Relaxed structures: Sc2Ni2Zn

Biaxial strain was applied to Sc2Ni2Zn in the (010) plane. Positive strain is tensile. Indices refer to the conventional cell of the ordered crystal (Immm). The atoms and the rest of the lattice relaxed, so that the only stress is the imposed one.

Sc2Ni2Zn (Immm), -0.75% biaxial strain in the (010) plane, relaxed in r2SCAN (VASP):
{"group": "Immm", "cell": {"a": 4.048, "b": 5.184, "c": 7.417}, "sites": [["Ni", "4g", 0, 0.2732, 0], ["Sc", "4i", 0, 0, 0.2956], ["Zn", "2b", 0, 0.5, 0.5]]}

Sc2Ni2Zn (Immm), -0.75% biaxial strain in the (010) plane, relaxed in PBEsol (VASP):
{"group": "Immm", "cell": {"a": 4.025, "b": 5.14, "c": 7.354}, "sites": [["Ni", "4g", 0, 0.2723, 0], ["Sc", "4i", 0, 0, 0.2959], ["Zn", "2b", 0, 0.5, 0.5]]}

Sc2Ni2Zn (Immm), -1.5% biaxial strain in the (010) plane, relaxed in r2SCAN (VASP):
{"group": "Immm", "cell": {"a": 4.018, "b": 5.218, "c": 7.361}, "sites": [["Ni", "4g", 0, 0.2742, 0], ["Sc", "4i", 0, 0, 0.2954], ["Zn", "2b", 0, 0.5, 0.5]]}

Sc2Ni2Zn (Immm), -1.5% biaxial strain in the (010) plane, relaxed in PBEsol (VASP):
{"group": "Immm", "cell": {"a": 3.995, "b": 5.175, "c": 7.298}, "sites": [["Ni", "4g", 0, 0.2736, 0], ["Sc", "4i", 0, 0, 0.2957], ["Zn", "2b", 0, 0.5, 0.5]]}

Sc2Ni2Zn (Immm), -2.25% biaxial strain in the (010) plane, relaxed in r2SCAN (VASP):
{"group": "Immm", "cell": {"a": 3.987, "b": 5.254, "c": 7.305}, "sites": [["Ni", "4g", 0, 0.2753, 0], ["Sc", "4i", 0, 0, 0.2952], ["Zn", "2b", 0, 0.5, 0.5]]}

Sc2Ni2Zn (Immm), -2.25% biaxial strain in the (010) plane, relaxed in PBEsol (VASP):
{"group": "Immm", "cell": {"a": 3.964, "b": 5.213, "c": 7.243}, "sites": [["Ni", "4g", 0, 0.2748, 0], ["Sc", "4i", 0, 0, 0.2954], ["Zn", "2b", 0, 0.5, 0.5]]}

Sc2Ni2Zn (Immm), -2.25% biaxial strain in the (010) plane, other dimensions held, relaxed in r2SCAN (VASP):
{"group": "Immm", "cell": {"a": 3.987, "b": 5.15, "c": 7.305}, "sites": [["Ni", "4g", 0, 0.2734, 0], ["Sc", "4i", 0, 0, 0.2958], ["Zn", "2b", 0, 0.5, 0.5]]}

Sc2Ni2Zn (Immm), -2.25% biaxial strain in the (010) plane, other dimensions held, relaxed in PBEsol (VASP):
{"group": "Immm", "cell": {"a": 3.964, "b": 5.108, "c": 7.243}, "sites": [["Ni", "4g", 0, 0.2727, 0], ["Sc", "4i", 0, 0, 0.2961], ["Zn", "2b", 0, 0.5, 0.5]]}
